Relaxed point defects in Hg2GeSe4 (I-4)

Each is one defect in a periodic cell, named by the atoms that it adds and removes. Nearby atoms may have rearranged, and its site needn't be the most stable one. Unless it was free, the lattice is the bulk crystal's, which may come from another functional.

Se in place of one Ge atom (Ge7Hg16Se33, charge +2), relaxed in r2SCAN+rVV10:
56
Lattice="-11.4435 0 0 0 -11.4435 0 -5.7218 -5.7218 11.2926" pbc="T T T"
Ge -8.583 -8.576 0.026
Ge -2.855 -8.582 0.036
Ge -8.591 -2.856 0.041
Ge -2.862 -2.883 0.017
Se -9.652 -10.115 1.509
Se -7.504 -7.062 1.5
Se -1.794 -7.039 1.504
Se -9.633 -4.4 1.547
Se -3.928 -4.39 1.523
Se -7.511 -1.327 1.52
Se -1.784 -1.337 1.466
Se -3.918 -10.103 1.553
Hg -11.426 -8.542 2.673
Hg -11.502 -2.924 2.659
Hg -5.74 -8.575 2.78
Hg -5.723 -2.866 2.756
Se -9.987 -12.518 4.139
Se -12.99 -10.357 4.074
Se -4.259 -6.791 4.147
Se -7.202 -4.642 4.149
Se -4.251 -12.547 4.184
Se -7.208 -10.359 4.172
Se -9.989 -6.831 4.166
Se -12.93 -4.609 4.18
Hg -8.506 -8.522 5.576
Hg -2.88 -8.517 5.625
Hg -8.535 -2.893 5.629
Hg -2.912 -2.888 5.621
Se -11.486 -11.454 5.673
Ge -5.726 -11.448 5.678
Ge -11.452 -5.725 5.666
Ge -5.729 -5.725 5.677
Se -4.608 -9.932 7.128
Se -10.346 -4.206 7.124
Se -6.813 -12.964 7.165
Se -10.376 -9.934 7.178
Se -12.524 -7.25 7.156
Se -6.786 -7.25 7.185
Se -4.65 -4.219 7.169
Se -12.509 -13.024 7.276
Hg -14.324 -5.745 8.438
Hg -8.57 -5.703 8.419
Hg -8.55 -11.485 8.53
Hg -14.36 -11.416 8.524
Se -12.83 -15.371 9.784
Se -7.112 -15.377 9.814
Se -15.805 -13.231 9.815
Se -10.083 -13.226 9.833
Se -12.831 -9.66 9.835
Se -7.091 -9.669 9.801
Se -15.794 -7.508 9.819
Se -10.048 -7.523 9.767
Hg -11.414 -5.746 11.234
Hg -5.709 -5.702 11.225
Hg -17.143 -11.428 11.269
Hg -11.441 -11.428 11.276

Se in place of one Ge atom (Ge7Hg16Se33, charge +1, atomic moments summing to 0.7 μB), relaxed in r2SCAN+rVV10:
56
Lattice="-11.4435 0 0 0 -11.4435 0 -5.7218 -5.7218 11.2926" pbc="T T T"
Ge -8.591 -8.585 0.018
Ge -2.875 -8.593 0.032
Hg -11.436 -5.73 -0.001
Ge -8.602 -2.866 0.056
Se -9.66 -10.122 1.502
Se -3.946 -10.125 1.522
Se -7.504 -7.076 1.491
Se -1.801 -7.073 1.518
Se -9.646 -4.413 1.544
Se -3.941 -4.388 1.504
Se -7.503 -1.34 1.528
Se -1.805 -1.343 1.459
Hg -11.416 -8.548 2.718
Hg -11.51 -2.916 2.691
Hg -5.742 -8.597 2.772
Hg -5.707 -2.864 2.792
Se -9.909 -12.571 3.979
Se -12.898 -10.395 4.133
Se -4.246 -6.827 4.15
Se -7.18 -4.663 4.14
Se -4.246 -12.528 4.19
Se -7.222 -10.331 4.199
Se -9.97 -6.83 4.177
Se -12.954 -4.609 4.172
Hg -8.549 -2.855 5.542
Hg -2.849 -8.573 5.608
Hg -14.297 -14.279 5.666
Se -11.375 -11.463 5.677
Ge -5.735 -11.443 5.683
Hg -8.56 -8.553 5.679
Ge -11.453 -5.71 5.651
Ge -5.71 -5.738 5.672
Se -4.624 -9.921 7.135
Se -12.533 -7.223 7.149
Se -10.345 -4.177 7.091
Se -4.649 -4.207 7.144
Se -6.837 -12.962 7.157
Se -6.772 -7.231 7.195
Se -12.567 -13.028 7.319
Se -10.338 -9.758 7.334
Hg -8.58 -11.425 8.448
Hg -14.341 -5.731 8.434
Hg -8.587 -5.687 8.386
Hg -14.366 -11.429 8.488
Se -10.055 -7.531 9.735
Se -12.838 -15.392 9.792
Se -7.125 -15.384 9.808
Se -15.822 -13.236 9.82
Se -10.063 -13.209 9.819
Se -12.852 -9.663 9.839
Se -7.07 -9.687 9.828
Se -15.791 -7.499 9.83
Hg -11.442 -5.761 11.232
Hg -5.731 -5.704 11.235
Hg -11.449 -11.44 11.258
Ge -8.587 -8.611 11.29

Hg in place of one Se atom (Ge8Hg17Se31, charge +2), relaxed in r2SCAN+rVV10:
56
Lattice="-11.4435 0 0 0 -11.4435 0 -5.7218 -5.7218 11.2926" pbc="T T T"
Ge -8.59 -8.598 0.02
Ge -2.874 -8.624 0.013
Hg -5.73 -5.745 0.018
Ge -8.564 -2.863 0.008
Ge -2.861 -2.905 0.004
Hg -11.372 -5.738 0.051
Se -1.794 -1.338 1.437
Se -9.637 -10.156 1.498
Se -3.966 -10.162 1.47
Se -7.514 -7.088 1.501
Se -1.792 -7.093 1.483
Se -3.919 -4.416 1.503
Se -9.639 -4.339 1.542
Se -7.454 -1.368 1.475
Hg -11.492 -8.691 2.677
Hg -5.722 -8.621 2.743
Hg -5.69 -2.887 2.801
Hg -11.458 -2.806 2.781
Se -4.242 -12.512 4.149
Se -10.056 -6.88 4.136
Se -4.269 -6.813 4.12
Se -12.92 -4.608 4.14
Se -7.214 -4.632 4.15
Se -9.992 -12.444 4.22
Se -7.238 -10.371 4.168
Se -12.966 -10.335 4.214
Hg -8.333 -8.349 5.418
Hg -2.841 -14.267 5.604
Hg -2.92 -8.533 5.622
Ge -5.702 -5.698 5.644
Hg -8.603 -2.841 5.558
Ge -11.499 -11.396 5.717
Ge -5.722 -11.441 5.668
Ge -11.46 -5.711 5.652
Se -6.788 -13.005 7.113
Se -4.661 -9.918 7.143
Se -12.536 -7.234 7.138
Se -10.374 -4.19 7.109
Se -4.589 -4.216 7.12
Se -12.516 -12.928 7.207
Se -6.762 -7.199 7.194
Hg -10.547 -9.543 7.48
Hg -14.407 -11.493 8.425
Hg -8.612 -5.68 8.375
Hg -14.334 -5.698 8.523
Hg -8.286 -11.648 8.797
Se -10.053 -7.574 9.704
Se -12.813 -15.362 9.775
Se -7.121 -15.413 9.791
Se -15.83 -13.254 9.825
Se -10.091 -13.233 9.783
Se -12.844 -9.764 9.794
Se -7.03 -9.642 9.807
Se -15.771 -7.527 9.779
Hg -11.487 -5.729 11.213
Hg -5.702 -5.725 11.223

Hg in place of one Se atom (Ge8Hg17Se31, charge -2), relaxed in r2SCAN+rVV10:
56
Lattice="-11.4435 0 0 0 -11.4435 0 -5.7218 -5.7218 11.2926" pbc="T T T"
Ge -2.795 -2.906 0.038
Ge -2.896 -8.662 0.059
Ge -8.585 -8.626 0.078
Hg -0.058 -5.716 0.079
Se -1.781 -7.17 1.54
Se -7.454 -7.09 1.501
Se -9.602 -4.354 1.511
Se -3.934 -4.413 1.503
Se -7.477 -1.367 1.477
Se -1.752 -1.37 1.523
Se -9.656 -10.151 1.563
Se -3.958 -10.188 1.579
Hg -5.744 -2.93 2.749
Hg -5.722 -8.635 2.816
Hg -11.494 -8.709 2.908
Hg -11.341 -2.796 2.858
Se -10.016 -6.712 3.928
Se -4.303 -12.558 4.118
Se -13.049 -10.469 4.089
Se -12.919 -4.625 4.105
Se -7.216 -10.348 4.229
Se -4.263 -6.774 4.152
Se -7.225 -4.625 4.207
Se -10.077 -12.445 4.342
Hg -2.893 -8.648 5.473
Hg -2.835 -2.836 5.52
Hg -8.553 -14.184 5.618
Hg -8.504 -8.354 5.58
Ge -11.422 -5.746 5.568
Ge -5.732 -11.501 5.696
Ge -5.68 -5.651 5.694
Ge -11.583 -11.275 5.932
Se -4.603 -9.974 7.132
Se -12.548 -7.269 7.056
Se -10.343 -4.273 7.093
Se -4.644 -4.08 7.118
Se -12.622 -13.108 7.196
Se -6.749 -12.991 7.215
Hg -10.424 -9.216 7.211
Se -6.619 -7.198 7.2
Hg -8.81 -11.276 8.085
Hg -8.545 -5.771 8.349
Hg -14.33 -5.657 8.336
Hg -14.352 -11.574 8.429
Se -7.119 -15.467 9.846
Se -9.958 -13.261 9.796
Se -12.812 -9.758 9.77
Se -15.726 -7.498 9.774
Se -10.014 -7.5 9.837
Se -12.835 -15.412 9.85
Se -15.829 -13.242 9.926
Se -7.061 -9.705 9.872
Hg -11.369 -11.545 11.173
Ge -14.266 -8.593 11.28
Hg -17.126 -5.771 11.262
Hg -11.42 -5.71 11.268

Hg in place of one Se atom (Ge8Hg17Se31, charge -1, atomic moments summing to 0.6 μB), relaxed in r2SCAN+rVV10:
56
Lattice="-11.4435 0 0 0 -11.4435 0 -5.7218 -5.7218 11.2926" pbc="T T T"
Ge -8.596 -8.608 0.044
Hg -11.423 -5.712 0.096
Ge -2.824 -2.883 0.061
Se -9.654 -10.139 1.533
Se -3.965 -10.117 1.486
Se -7.474 -7.079 1.482
Se -1.787 -7.117 1.499
Se -3.946 -4.414 1.507
Se -7.475 -1.365 1.47
Se -1.773 -1.349 1.536
Se -9.594 -4.341 1.552
Hg -11.532 -8.702 2.823
Hg -5.715 -8.599 2.787
Hg -5.77 -2.944 2.769
Hg -11.367 -2.78 2.875
Se -13.111 -10.439 4.033
Se -4.292 -12.593 4.118
Se -9.971 -6.878 4.067
Se -12.868 -4.69 4.087
Se -7.188 -10.371 4.17
Se -4.28 -6.772 4.156
Se -7.254 -4.626 4.23
Se -10.085 -12.407 4.312
Hg -2.887 -8.618 5.49
Hg -2.838 -2.923 5.502
Hg -8.599 -14.174 5.602
Hg -8.443 -8.522 5.646
Ge -11.399 -5.783 5.603
Ge -5.712 -11.497 5.67
Ge -5.708 -5.678 5.704
Ge -11.659 -11.253 5.834
Se -12.631 -13.079 7.13
Se -4.615 -9.96 7.114
Se -12.518 -7.306 7.081
Se -10.363 -4.258 7.098
Se -4.592 -4.166 7.13
Se -6.787 -12.951 7.197
Se -6.674 -7.205 7.231
Hg -10.428 -9.401 7.332
Hg -8.573 -11.189 8.289
Hg -14.363 -11.575 8.387
Hg -8.582 -5.742 8.373
Hg -14.295 -5.702 8.467
Se -9.96 -13.167 9.712
Se -12.811 -15.367 9.815
Se -7.111 -15.441 9.805
Se -12.836 -9.766 9.763
Se -15.745 -7.507 9.787
Se -10.035 -7.502 9.84
Se -15.842 -13.232 9.888
Se -6.984 -9.62 9.929
Hg -11.397 -11.526 11.199
Ge -8.605 -14.316 11.276
Ge -14.269 -8.601 11.29
Hg -11.447 -5.703 11.253
Hg -5.716 -5.748 11.271

Hg in place of one Ge atom (Ge7Hg17Se32, charge -2), relaxed in r2SCAN+rVV10:
56
Lattice="-11.4435 0 0 0 -11.4435 0 -5.7218 -5.7218 11.2926" pbc="T T T"
Hg -11.432 -11.439 0.018
Ge -8.611 -8.596 0.041
Ge -2.878 -8.566 0.025
Ge -8.571 -2.887 0.005
Ge -2.85 -2.852 0.043
Se -3.957 -10.087 1.515
Se -7.476 -7.072 1.475
Se -1.779 -7.035 1.458
Se -9.638 -4.405 1.483
Se -3.958 -4.381 1.506
Se -7.466 -1.373 1.456
Se -1.758 -1.371 1.533
Se -9.667 -10.089 1.561
Hg -5.733 -8.577 2.804
Hg -5.749 -2.884 2.803
Hg -11.521 -8.598 2.858
Hg -11.384 -2.852 2.881
Se -9.801 -12.594 3.989
Se -13.101 -10.294 3.994
Se -9.969 -6.817 4.149
Se -12.934 -4.644 4.141
Se -4.274 -12.557 4.186
Se -7.201 -10.333 4.196
Se -4.262 -6.794 4.176
Se -7.206 -4.665 4.174
Hg -2.826 -8.607 5.54
Hg -8.594 -2.811 5.539
Ge -11.448 -5.729 5.647
Hg -14.236 -14.265 5.66
Hg -11.449 -11.441 5.695
Ge -5.73 -11.447 5.697
Hg -8.643 -8.598 5.694
Ge -5.73 -5.729 5.679
Se -12.532 -7.237 7.15
Se -10.345 -4.216 7.115
Se -4.656 -4.2 7.126
Se -6.797 -12.979 7.185
Se -4.629 -9.927 7.154
Se -6.777 -7.25 7.168
Se -12.589 -13.175 7.343
Se -10.295 -9.734 7.34
Hg -14.316 -11.538 8.312
Hg -8.595 -11.39 8.317
Hg -14.319 -5.705 8.394
Hg -8.59 -5.741 8.403
Se -12.853 -15.419 9.845
Se -7.13 -15.421 9.835
Se -15.827 -13.247 9.845
Se -10.043 -13.207 9.78
Se -12.865 -9.696 9.757
Se -7.096 -9.645 9.84
Se -15.771 -7.47 9.821
Se -10.054 -7.451 9.862
Hg -11.437 -11.426 11.196
Hg -5.707 -11.418 11.247
Hg -11.431 -17.126 11.281

Hg in place of one Ge atom (Ge7Hg17Se32, charge -1, atomic moments summing to 0.7 μB), relaxed in r2SCAN+rVV10:
56
Lattice="-11.4435 0 0 0 -11.4435 0 -5.7218 -5.7218 11.2926" pbc="T T T"
Hg -11.433 -11.446 0.016
Hg -5.714 -11.406 0.006
Ge -8.608 -8.577 0.024
Ge -2.87 -8.57 0.033
Ge -8.58 -2.888 0.008
Ge -2.847 -2.855 0.04
Se -9.656 -10.09 1.537
Se -3.953 -10.092 1.535
Se -7.481 -7.064 1.469
Se -1.787 -7.023 1.464
Se -9.639 -4.43 1.475
Se -3.949 -4.381 1.507
Se -7.498 -1.37 1.486
Se -1.757 -1.367 1.53
Hg -11.482 -8.561 2.791
Hg -5.749 -8.575 2.793
Hg -11.387 -2.889 2.802
Hg -5.735 -2.877 2.788
Se -9.871 -12.591 4.01
Se -13.068 -10.273 3.961
Se -4.247 -12.567 4.204
Se -7.212 -10.349 4.201
Se -9.959 -6.837 4.171
Se -4.265 -6.794 4.16
Se -7.209 -4.653 4.155
Se -12.923 -4.627 4.158
Hg -2.82 -8.595 5.528
Hg -8.593 -2.816 5.531
Hg -14.236 -14.279 5.702
Ge -5.721 -11.453 5.696
Hg -11.496 -11.401 5.726
Hg -8.637 -8.625 5.713
Ge -11.442 -5.734 5.655
Ge -5.737 -5.728 5.662
Se -4.609 -9.929 7.141
Se -10.324 -4.222 7.113
Se -4.667 -4.209 7.131
Se -6.809 -12.978 7.178
Se -6.781 -7.251 7.161
Se -12.546 -7.233 7.15
Se -12.549 -13.185 7.379
Se -10.324 -9.734 7.377
Hg -14.302 -11.529 8.326
Hg -8.606 -11.404 8.325
Hg -14.337 -5.717 8.409
Hg -8.568 -5.729 8.417
Se -12.849 -15.422 9.834
Se -7.113 -15.411 9.842
Se -15.827 -13.239 9.818
Se -10.046 -13.219 9.799
Se -12.855 -9.683 9.769
Se -7.102 -9.646 9.823
Se -15.787 -7.484 9.818
Se -10.05 -7.432 9.869
Hg -11.429 -11.422 11.198
Hg -5.721 -11.425 11.23

Ge in place of one Se atom (Ge9Hg16Se31, charge -2), relaxed in r2SCAN+rVV10:
56
Lattice="-11.4435 0 0 0 -11.4435 0 -5.7218 -5.7218 11.2926" pbc="T T T"
Ge -8.571 -8.597 0.036
Ge -8.603 -2.883 0.046
Ge -2.806 -2.879 0.021
Ge -2.879 -8.625 0.052
Se -9.655 -10.1 1.529
Se -7.45 -7.072 1.473
Se -1.76 -7.119 1.511
Se -3.934 -4.378 1.502
Se -7.497 -1.35 1.489
Se -1.751 -1.353 1.508
Se -3.94 -10.137 1.57
Se -9.654 -4.412 1.554
Hg -5.743 -8.607 2.835
Hg -11.423 -2.859 2.811
Hg -5.734 -2.873 2.759
Hg -11.447 -8.603 2.89
Se -4.269 -12.536 4.145
Se -12.932 -10.427 4.116
Se -9.945 -6.759 4.084
Se -12.944 -4.635 4.146
Se -10.007 -12.522 4.175
Se -7.213 -10.312 4.218
Se -4.242 -6.788 4.156
Se -7.194 -4.619 4.178
Hg -2.846 -8.636 5.499
Hg -14.27 -14.262 5.588
Hg -8.561 -14.219 5.59
Ge -11.42 -5.733 5.605
Ge -5.738 -11.456 5.665
Ge -5.704 -5.702 5.683
Ge -11.374 -11.294 5.79
Hg -8.864 -8.715 5.875
Se -12.515 -13.005 7.124
Se -4.598 -9.951 7.123
Se -12.53 -7.257 7.107
Se -6.725 -7.249 7.126
Se -10.34 -4.231 7.107
Se -4.639 -4.134 7.121
Se -6.766 -12.972 7.19
Ge -10.628 -9.634 7.476
Hg -8.772 -11.321 8.026
Hg -14.323 -5.704 8.345
Hg -8.52 -5.741 8.327
Hg -14.273 -11.506 8.368
Se -12.836 -15.411 9.812
Se -7.111 -15.421 9.834
Se -9.983 -13.254 9.808
Se -15.772 -13.207 9.842
Se -12.854 -9.692 9.828
Se -7.101 -9.706 9.831
Se -15.759 -7.491 9.8
Se -10 -7.439 9.841
Hg -11.367 -11.486 11.168
Hg -11.43 -17.134 11.274
Hg -5.745 -11.434 11.278
Hg -17.133 -5.731 11.251

Ge in place of one Se atom (Ge9Hg16Se31, charge -1, atomic moments summing to 0.6 μB), loosely relaxed in r2SCAN+rVV10:
56
Lattice="-11.4435 0 0 0 -11.4435 0 -5.7218 -5.7218 11.2926" pbc="T T T"
Ge -8.578 -8.611 0.031
Hg -0.009 -5.729 0.004
Ge -8.555 -2.873 0.001
Ge -2.813 -2.887 0.025
Ge -2.86 -8.636 0.051
Se -9.648 -10.124 1.529
Se -7.464 -7.092 1.48
Se -1.773 -7.113 1.511
Se -9.622 -4.376 1.513
Se -3.93 -4.39 1.511
Se -1.753 -1.364 1.509
Se -7.478 -1.349 1.467
Se -3.946 -10.149 1.551
Hg -5.741 -8.628 2.826
Hg -5.728 -2.878 2.762
Hg -11.388 -2.839 2.826
Hg -11.447 -8.62 2.851
Se -9.957 -6.731 4.032
Se -12.994 -10.391 4.098
Se -4.262 -6.785 4.147
Se -12.928 -4.634 4.139
Se -10.018 -12.471 4.227
Se -4.304 -12.524 4.17
Se -7.244 -10.313 4.23
Se -7.208 -4.599 4.189
Hg -2.885 -8.6 5.538
Hg -8.577 -14.217 5.619
Ge -11.42 -5.744 5.607
Hg -2.831 -2.822 5.565
Ge -5.77 -11.448 5.703
Hg -8.729 -8.513 5.726
Ge -5.705 -5.683 5.678
Ge -11.5 -11.295 5.76
Se -12.538 -12.983 7.142
Se -4.622 -9.942 7.145
Se -12.477 -7.315 7.101
Se -6.727 -7.222 7.148
Se -10.359 -4.237 7.111
Se -4.599 -4.163 7.124
Se -6.829 -12.932 7.233
Ge -10.4 -9.658 7.252
Hg -8.799 -11.338 8.287
Hg -14.32 -11.506 8.409
Hg -14.302 -5.745 8.391
Hg -8.554 -5.734 8.363
Se -12.834 -15.413 9.793
Se -7.103 -15.434 9.829
Se -10.027 -13.297 9.824
Se -15.795 -13.232 9.842
Se -12.803 -9.725 9.789
Se -7.075 -9.701 9.844
Se -15.76 -7.515 9.781
Se -10.018 -7.499 9.81
Hg -11.375 -11.496 11.217
Hg -11.413 -5.703 11.24
Hg -17.13 -5.745 11.262

Ge in place of one Hg atom (Ge9Hg15Se32, charge +2), relaxed in r2SCAN+rVV10:
56
Lattice="-11.4435 0 0 0 -11.4435 0 -5.7218 -5.7218 11.2926" pbc="T T T"
Ge -8.607 -8.499 0.047
Ge -8.582 -2.837 0.045
Ge -2.849 -8.675 0.052
Ge -2.875 -2.876 0.057
Se -3.943 -10.143 1.546
Se -7.495 -7.033 1.516
Se -3.932 -4.404 1.543
Se -7.511 -1.3 1.501
Se -1.792 -1.349 1.529
Se -9.846 -9.984 1.615
Se -1.575 -7.228 1.606
Se -9.625 -4.362 1.559
Ge -11.441 -8.605 2.822
Hg -5.733 -8.586 2.766
Hg -11.45 -2.861 2.773
Hg -5.745 -2.855 2.794
Se -9.949 -12.524 4.135
Se -4.215 -12.517 4.144
Se -7.183 -10.382 4.125
Se -12.803 -10.173 4.073
Se -10.096 -7.002 4.052
Se -4.276 -6.778 4.111
Se -12.962 -4.639 4.113
Se -7.254 -4.645 4.145
Hg -8.542 -14.261 5.597
Ge -5.699 -11.447 5.649
Hg -8.499 -8.671 5.646
Hg -2.939 -8.458 5.647
Ge -11.538 -5.741 5.636
Ge -5.752 -5.719 5.643
Hg -2.873 -2.872 5.587
Ge -11.367 -11.436 5.66
Se -10.353 -4.258 7.043
Se -12.53 -12.925 7.099
Se -4.613 -9.92 7.113
Se -6.819 -7.243 7.137
Se -4.652 -4.209 7.117
Se -6.77 -12.961 7.156
Se -10.342 -9.915 7.156
Se -12.533 -7.258 7.169
Hg -8.556 -11.457 8.417
Hg -14.299 -11.426 8.434
Hg -14.324 -5.695 8.42
Hg -8.623 -5.746 8.424
Se -7.112 -15.405 9.787
Se -15.81 -13.203 9.797
Se -12.845 -9.65 9.816
Se -7.114 -9.682 9.847
Se -15.777 -7.473 9.82
Se -10.062 -7.513 9.818
Se -12.883 -15.39 9.881
Se -10.002 -13.192 9.891
Hg -17.045 -11.342 11.226
Hg -5.826 -5.799 11.193
Hg -11.448 -11.4 11.262
Hg -11.424 -5.731 11.251
